Relaxed structures: Fm-3m Cu(111) on Pm-3m LaPb3(111)

7 cells of Cu(111) on 1 of LaPb3(111), with [3-1-2] along [10-1]; the film is strained by +4.2% and +4.2% in the plane and −2.8% along its normal. The learned potential PET-MAD placed the film on the substrate, for up to three pairs of terminations. DFT then relaxed up to 6 Å on each side of the interface, with the rest of the substrate held and the rest of the film rigid, and the same atoms of each slab alone.

The interface (42 Cu, 5 La and 15 Pb atoms), relaxed in r2SCAN+rVV10:
62
Lattice="6.9593 0 0 -3.4797 6.027 0 0 0 38.4" pbc="T T F"
Pb 1.751 1.024 7.347
Pb 5.195 1.016 7.352
Pb 3.471 4.003 7.35
La -0.015 4.022 7.633
Pb 3.475 0.081 10.218
Pb 1.798 2.978 10.221
Pb 5.147 2.982 10.223
La 6.949 0.003 10.374
Pb 0 2.009 13.09
La 3.48 2.009 13.09
Pb -1.74 5.022 13.09
Pb 1.74 5.022 13.09
Pb 1.75 0.994 15.881
Pb 5.223 1.016 15.867
La 0.012 4.023 15.858
Pb 3.481 4.014 15.879
La 6.951 0.008 18.59
Pb -1.73 3.008 18.829
Pb 1.721 3.041 18.826
Pb -0.008 5.994 18.831
Cu 2.418 0.913 21.141
Cu 4.988 1.603 21.142
Cu 3.104 3.488 21.136
Cu 0.439 2.535 21.162
Cu -1.452 4.389 21.154
Cu 1.095 5.104 21.155
Cu -3.453 6.02 21.368
Cu 3.509 2.003 23.14
Cu -0.988 2.863 23.137
Cu 1.537 3.704 23.136
Cu -0.457 5.464 23.136
Cu 5.452 0.276 23.208
Cu 1.045 1.18 23.207
Cu 4.031 4.546 23.207
Cu 0.026 4.008 25.128
Cu 3.984 0.566 25.163
Cu -0.472 1.429 25.156
Cu 2.027 2.298 25.165
Cu 4.508 3.127 25.164
Cu 2.508 4.862 25.154
Cu -1.956 5.73 25.154
Cu 2.512 0.855 27.146
Cu 4.997 1.716 27.146
Cu 0.524 2.577 27.146
Cu 3.009 3.438 27.146
Cu -1.465 4.298 27.146
Cu 1.021 5.16 27.146
Cu -3.453 6.021 27.146
Cu 5.497 0.278 29.129
Cu 1.023 1.139 29.129
Cu 3.509 2 29.129
Cu -0.965 2.861 29.129
Cu 1.521 3.722 29.129
Cu 4.006 4.583 29.129
Cu -0.468 5.444 29.129
Cu 4.006 0.566 31.093
Cu -0.468 1.427 31.093
Cu 2.017 2.288 31.093
Cu 4.503 3.148 31.093
Cu 0.029 4.01 31.093
Cu 2.514 4.87 31.093
Cu -1.959 5.731 31.093

The slab of Pm-3m LaPb3(111) alone (5 La and 15 Pb atoms), relaxed in r2SCAN+rVV10:
20
Lattice="6.9593 0 0 -3.4797 6.027 0 0 0 25.6" pbc="T T F"
Pb 1.751 1.024 7.055
Pb 5.195 1.016 7.06
Pb 3.471 4.003 7.058
La -0.015 4.022 7.341
Pb 3.475 0.081 9.926
Pb 1.798 2.978 9.929
Pb 5.147 2.982 9.931
La 6.949 0.003 10.082
Pb 0 2.009 12.798
La 3.48 2.009 12.798
Pb -1.74 5.022 12.798
Pb 1.74 5.022 12.798
La 0.009 4.014 15.485
Pb 1.814 1.035 15.693
Pb 5.194 1.021 15.66
Pb 3.492 3.942 15.693
La 6.925 0.023 18.278
Pb -1.683 3.087 18.54
Pb -0.032 5.949 18.54
Pb 1.644 3.072 18.556

The strained slab of Fm-3m Cu(111) alone (42 Cu atoms), relaxed in r2SCAN+rVV10:
42
Lattice="6.9593 0 0 -3.4797 6.027 0 0 0 23.04" pbc="T T F"
Cu 2.516 0.846 6.585
Cu 5.002 1.707 6.585
Cu 0.528 2.568 6.585
Cu 3.014 3.429 6.585
Cu -1.46 4.29 6.585
Cu 1.025 5.151 6.585
Cu -3.449 6.012 6.585
Cu 5.499 0.272 8.548
Cu 1.025 1.133 8.548
Cu 3.51 1.994 8.548
Cu -0.964 2.855 8.548
Cu 1.522 3.716 8.548
Cu 4.007 4.577 8.548
Cu -0.467 5.438 8.548
Cu 4.006 0.56 10.528
Cu -0.467 1.421 10.528
Cu 2.018 2.282 10.528
Cu 4.504 3.143 10.528
Cu 0.03 4.004 10.528
Cu 2.515 4.865 10.528
Cu -1.959 5.726 10.528
Cu 2.515 0.849 12.508
Cu 5 1.71 12.508
Cu 0.526 2.571 12.508
Cu 3.012 3.432 12.508
Cu -1.462 4.293 12.508
Cu 1.023 5.154 12.508
Cu -3.45 6.014 12.508
Cu 5.5 0.272 14.491
Cu 1.026 1.133 14.491
Cu 3.512 1.994 14.491
Cu -0.962 2.855 14.491
Cu 1.523 3.716 14.491
Cu 4.009 4.577 14.491
Cu -0.465 5.438 14.491
Cu 4.008 0.559 16.455
Cu -0.465 1.421 16.455
Cu 2.02 2.281 16.455
Cu 4.506 3.142 16.455
Cu 0.032 4.003 16.455
Cu 2.517 4.864 16.455
Cu -1.957 5.726 16.455
